Relaxed crystal structures

Sc2AsSe (P63/mmc), relaxed in PBEsol:
{"group": "P6_3/mmc", "cell": {"a": 3.794, "c": 12.783}, "sites": [["Sc", "4f", "1/3", "2/3", 0.6162], ["As", "2a", 0, 0, 0], ["Se", "2c", "1/3", "2/3", 0.25]]}
